Relaxed point defects in ScTaO4 (I41md)

Each is one defect in a periodic cell, named by the atoms that it adds and removes. Nearby atoms may have rearranged, and its site needn't be the most stable one. Unless it was free, the lattice is the bulk crystal's, which may come from another functional.

N in place of one O atom (NO47Sc12Ta12, charge +3, atomic moments summing to 1.5 μB), loosely relaxed in HSE06:
72
Lattice="6.7284 -6.7284 0 3.3642 -3.3642 9.432 -3.3642 -10.0926 3.144" pbc="T T T"
Sc 3.339 -3.367 0.073
O 6.745 -8.077 1.541
Sc 3.251 -6.667 1.515
O 0.012 -5.428 1.604
Ta -0.022 -3.463 1.603
O 3.41 -8.718 1.7
O 3.283 -4.632 1.732
O 5.309 -5.992 2.473
O 5.395 -10.052 3.138
O 1.351 -10.048 3.113
Ta 3.368 -9.967 3.086
Ta 3.329 -3.329 3.127
O -1.361 -10.104 3.156
O 1.316 -3.29 3.156
O 2.052 -13.428 3.332
Sc 6.997 -7.106 3.348
Sc 0.025 -6.787 3.253
O 2.208 -6.72 3.307
O 4.629 -13.519 3.423
Ta 3.288 -13.163 4.733
O 3.354 -11.293 4.718
O 3.443 -8.638 4.672
O 3.414 -4.729 4.679
Sc 6.704 -10.176 4.805
Sc 0.055 -10.089 4.783
N 2.835 -15.557 4.909
O 0.013 -12.15 4.872
O 0.042 -8.036 4.915
O 0.009 -5.489 4.895
O 6.711 -8.119 4.988
Ta 3.152 -6.675 4.977
O 4.664 -6.736 6.235
O 4.616 -13.511 6.259
Ta 6.546 -13.479 6.325
O 2.005 -13.385 6.269
O -1.217 -10.089 6.444
O 8.038 -10.14 6.437
Sc 3.404 -9.99 6.393
O 1.974 -6.74 6.376
O 1.337 -10.072 6.475
O 5.431 -10.142 6.451
O 6.685 -12.157 7.827
O -0.004 -12.108 7.837
Ta 6.76 -10.1 7.829
O 6.715 -14.803 7.855
Sc 3.292 -13.54 7.948
Ta 0.086 -10.081 7.896
O 6.708 -8.083 7.851
O 3.377 -4.734 7.922
O 3.357 -15.642 7.968
O 3.36 -11.418 8.02
Sc 3.431 -6.816 8.02
O 3.36 -8.824 8.075
Ta 3.381 -3.566 9.321
O 5.398 -16.825 9.436
Ta 3.368 -10.185 9.437
O 8.059 -10.16 9.369
O 5.379 -10.112 9.387
Ta 3.404 -16.806 9.474
Sc 6.735 -13.47 9.486
Sc 0.004 -13.385 9.459
O 1.334 -10.123 9.456
O 2.058 -13.464 9.611
O 4.644 -13.497 9.601
O 2.078 -6.746 9.609
O 4.655 -6.734 9.632
O 3.329 -15.502 10.995
Ta 3.371 -13.469 11.007
O 3.372 -11.446 11.01
Sc 6.737 -16.849 11.125
O 6.749 -14.721 11.217
O -0.009 -12.207 11.221

N in place of one O atom (NO47Sc12Ta12, charge +2, atomic moments summing to 0.7 μB), relaxed in HSE06:
72
Lattice="6.7284 -6.7284 0 3.3642 -3.3642 9.432 -3.3642 -10.0926 3.144" pbc="T T T"
Sc 3.282 -3.436 0.092
O 6.724 -7.947 1.54
Sc 3.36 -6.724 1.618
O -0.002 -5.369 1.573
Ta -0.033 -3.403 1.589
O 3.349 -8.788 1.694
O 3.326 -4.667 1.756
O 1.318 -10.023 3.136
Ta 3.336 -10.013 3.114
O 5.389 -10.041 3.121
O 1.341 -3.293 3.113
O -1.384 -10.07 3.15
Sc 0.033 -6.734 3.24
O 2.099 -6.73 3.324
O 4.705 -6.699 3.266
O 4.668 -13.377 3.369
Sc 6.746 -6.92 3.359
O 2.168 -14.007 3.488
N 2.846 -15.007 4.139
O 3.279 -11.339 4.705
O 3.406 -8.72 4.688
Ta 3.445 -6.689 4.685
O 3.399 -4.68 4.662
O 0.087 -12.177 4.823
Sc -0.01 -10.093 4.792
Sc 6.725 -10.116 4.792
Ta 3.564 -13.211 4.926
O -0.01 -8.021 4.9
O 0.003 -5.445 4.904
O 6.75 -8.055 4.965
Ta 0.01 -13.426 6.268
O 2.075 -13.425 6.266
Ta 0.153 -6.738 6.308
O 2.085 -6.743 6.265
O 4.728 -6.711 6.28
O 4.739 -13.478 6.358
O -1.313 -10.068 6.444
O 5.409 -10.128 6.439
O 8.009 -10.11 6.444
Sc 3.347 -9.985 6.377
O 1.285 -10.071 6.457
O 6.749 -14.793 7.847
O 6.719 -12.151 7.842
O 0.003 -12.104 7.812
Ta 6.712 -10.129 7.836
Ta -0.005 -10.078 7.857
O 6.712 -8.081 7.855
Sc 3.401 -6.754 7.937
O 3.318 -4.683 7.927
O 3.383 -15.571 8.035
Sc 3.327 -13.498 8.006
O 3.356 -11.389 8.021
O 3.36 -8.788 8.054
Ta 3.321 -3.469 9.328
Sc -0.016 -13.42 9.445
O 8.029 -10.169 9.37
O 1.34 -10.084 9.405
Ta 3.391 -10.132 9.427
O 5.382 -10.09 9.419
Ta 3.403 -16.793 9.512
O 5.425 -16.814 9.454
Sc 6.71 -13.495 9.498
O 2.06 -13.5 9.628
O 4.638 -13.457 9.635
O 2.067 -6.699 9.604
O 4.65 -6.688 9.609
Sc 6.859 -16.863 11.043
Ta 3.346 -13.442 11.042
O 3.326 -11.416 11
O 3.416 -15.503 11.063
O 0.032 -12.185 11.098
O 6.691 -14.778 11.239

N in place of one O atom (NO47Sc12Ta12, charge +1, atomic moments summing to 1.4 μB), relaxed in HSE06:
72
Lattice="6.7284 -6.7284 0 3.3642 -3.3642 9.432 -3.3642 -10.0926 3.144" pbc="T T T"
Sc 3.369 -3.375 0.079
O 6.728 -8.07 1.551
Sc 3.358 -6.707 1.628
O -0.013 -5.409 1.56
Ta -0.012 -3.429 1.561
O 3.359 -8.772 1.69
O 3.366 -4.653 1.734
O -1.353 -10.142 3.126
O 1.33 -10.065 3.12
O 5.394 -10.06 3.116
Ta 3.359 -10.017 3.102
O 1.329 -3.363 3.12
Ta 3.34 -3.353 3.134
Sc 0.001 -6.749 3.225
Sc 6.733 -6.897 3.3
O 2.076 -6.718 3.304
O 4.68 -6.7 3.284
O 2.081 -13.452 3.356
O 4.654 -13.447 3.356
N 3.371 -15.38 4.593
O 3.361 -11.305 4.714
O 3.378 -8.715 4.68
Ta 3.382 -6.695 4.701
O 3.372 -4.68 4.693
Ta 3.367 -13.228 4.776
Sc -0.006 -10.093 4.789
Sc 6.717 -10.121 4.79
O 0.006 -12.157 4.877
O 6.739 -8.061 4.92
O -0.014 -8.03 4.885
O 0.001 -5.443 4.878
O 2.035 -13.438 6.267
O 4.694 -13.437 6.269
O 4.708 -6.754 6.264
Ta 0.026 -6.731 6.287
O 2.034 -6.749 6.255
O -1.312 -10.082 6.449
Sc 3.353 -10.001 6.37
O 1.287 -10.079 6.459
O 5.425 -10.097 6.459
O 8.019 -10.1 6.452
O 6.72 -14.794 7.84
O -0.011 -12.11 7.819
O 6.728 -12.134 7.838
Sc 3.361 -13.495 7.935
Ta -0.004 -10.081 7.869
Ta 6.722 -10.105 7.852
O 6.733 -8.075 7.857
Sc 3.375 -6.786 7.915
O 3.361 -4.724 7.904
O 3.37 -15.571 8.019
O 3.359 -11.398 8.008
O 3.352 -8.81 8.054
Ta 3.357 -3.552 9.347
O 5.398 -16.835 9.435
Ta 3.36 -10.151 9.428
O 1.324 -10.116 9.42
O 5.387 -10.101 9.413
O 8.081 -10.129 9.413
Ta 3.374 -16.814 9.471
Sc 6.723 -13.481 9.488
Sc -0.004 -13.403 9.462
O 2.067 -13.463 9.595
O 4.652 -13.471 9.6
O 2.068 -6.727 9.585
O 4.656 -6.724 9.593
O 3.37 -15.497 10.993
Ta 3.36 -13.462 11.005
O 3.348 -11.439 10.995
Sc 6.733 -16.856 11.115
O 6.732 -14.747 11.196
O 0.005 -12.209 11.207

N in place of one O atom (NO47Sc12Ta12, atomic moments summing to 0.7 μB), relaxed in HSE06:
72
Lattice="6.7284 -6.7284 0 3.3642 -3.3642 9.432 -3.3642 -10.0926 3.144" pbc="T T T"
Sc 3.363 -3.363 0.075
O 6.729 -8.093 1.54
Sc 3.358 -6.723 1.644
O 0.003 -5.405 1.559
Ta 0 -3.382 1.568
O 3.367 -8.786 1.727
O 3.369 -4.653 1.742
O -1.344 -10.082 3.14
O 1.331 -10.077 3.124
Ta 3.365 -10.076 3.14
O 5.396 -10.084 3.126
O 1.332 -3.362 3.127
Sc 6.73 -6.8 3.23
Sc 0.004 -6.734 3.22
O 2.068 -13.433 3.323
O 4.664 -13.43 3.321
O 2.07 -6.723 3.312
O 4.664 -6.723 3.304
N 3.37 -15.465 4.716
Ta 3.368 -13.398 4.729
O 3.363 -11.364 4.703
O 3.369 -8.736 4.696
Ta 3.371 -6.718 4.715
O 3.371 -4.69 4.69
Sc 0.003 -10.087 4.791
Sc 6.728 -10.103 4.788
O -0.008 -12.153 4.879
O -0.009 -8.02 4.891
O 6.733 -8.043 4.919
O 0.009 -5.432 4.881
Ta -0.002 -13.445 6.287
O 2.025 -13.419 6.273
O 4.705 -13.415 6.275
Ta 6.735 -13.448 6.294
O 2.032 -6.73 6.266
O 4.701 -6.731 6.269
Sc 3.36 -10.069 6.362
O -1.297 -10.092 6.454
O 1.293 -10.08 6.46
O 5.433 -10.092 6.465
O 8.022 -10.097 6.455
O 6.72 -14.785 7.841
O -0.008 -12.113 7.84
Sc 3.364 -13.465 7.929
O 6.742 -12.118 7.851
Ta -0.004 -10.087 7.866
Ta 6.728 -10.085 7.858
O 6.737 -8.062 7.854
Sc 3.365 -6.734 7.927
O 3.367 -15.536 8.029
O 3.363 -11.388 8.026
O 3.365 -8.799 8.035
O 3.367 -4.681 7.983
Ta 3.366 -16.811 9.44
O 5.397 -16.811 9.424
O 1.333 -10.09 9.415
Ta 3.364 -10.1 9.431
O 5.397 -10.095 9.416
O 8.077 -10.08 9.429
Ta 3.362 -3.396 9.41
Sc 0 -13.453 9.495
Sc 6.73 -13.458 9.506
O 2.071 -13.455 9.595
O 4.657 -13.456 9.602
O 2.068 -6.743 9.595
O 4.66 -6.739 9.594
O 3.356 -15.483 10.997
Ta 3.364 -13.453 11.003
O 3.358 -11.428 10.99
Sc 6.729 -16.832 11.086
O 6.728 -14.748 11.179
O 0.002 -12.173 11.154

N in place of one O atom (NO47Sc12Ta12, charge -1), loosely relaxed in HSE06:
72
Lattice="6.7284 -6.7284 0 3.3642 -3.3642 9.432 -3.3642 -10.0926 3.144" pbc="T T T"
O 6.732 -8.095 1.543
Sc 3.374 -6.743 1.645
O 0.007 -5.405 1.552
Ta 0.008 -3.37 1.567
O 3.366 -8.796 1.743
O 3.38 -4.66 1.742
O -1.321 -10.114 3.104
O 1.327 -10.09 3.12
O 5.399 -10.099 3.12
O 1.334 -3.371 3.127
Ta 3.363 -16.772 3.192
Sc 0.011 -13.452 3.218
Ta 3.363 -10.129 3.165
Sc -0.014 -6.736 3.213
Sc 6.724 -6.743 3.196
O 2.061 -13.418 3.294
O 4.664 -13.417 3.293
O 2.062 -6.725 3.303
O 4.654 -6.745 3.32
N 3.362 -15.504 4.694
Ta 3.363 -13.586 4.71
O 3.363 -11.384 4.687
O 3.356 -8.75 4.697
Ta 3.352 -6.737 4.711
O 3.363 -4.699 4.691
Sc -0.014 -10.094 4.784
Sc 6.721 -10.101 4.785
O -0.015 -12.16 4.884
O -0.016 -8.029 4.881
O 6.728 -8.04 4.898
O 0.012 -5.437 4.879
Ta 0.013 -13.456 6.293
Ta 6.714 -13.457 6.29
O 2.024 -13.42 6.279
O 4.703 -13.424 6.275
Sc 3.361 -10.109 6.341
O 2.025 -6.735 6.269
O 4.696 -6.728 6.262
Ta 6.725 -6.727 6.277
O 8.018 -10.093 6.445
Sc 3.365 -3.392 6.392
O -1.294 -10.11 6.464
O 1.29 -10.088 6.451
O 5.428 -10.097 6.453
O 6.723 -14.789 7.84
O -0.001 -12.125 7.848
O 6.729 -12.124 7.836
O 6.73 -8.061 7.842
Sc 3.367 -13.453 7.927
Ta -0.001 -10.1 7.862
Ta 6.733 -10.088 7.856
Sc 3.363 -6.695 7.931
O 3.364 -15.527 8.022
O 3.363 -11.387 8.026
O 3.366 -8.794 8.021
O 3.363 -4.67 8.006
O 5.394 -16.819 9.411
O 1.336 -10.087 9.413
Ta 3.364 -10.08 9.42
O 5.397 -10.094 9.411
O 8.048 -10.117 9.394
Sc 6.73 -13.441 9.517
O 2.074 -13.456 9.588
O 4.662 -13.456 9.588
O 2.07 -6.745 9.598
O 4.667 -6.742 9.595
O 3.366 -15.49 10.978
Ta 3.363 -13.457 11
O 3.36 -11.429 10.98
Sc 6.726 -16.821 11.084
O 6.723 -14.748 11.157
O -0.002 -12.161 11.155
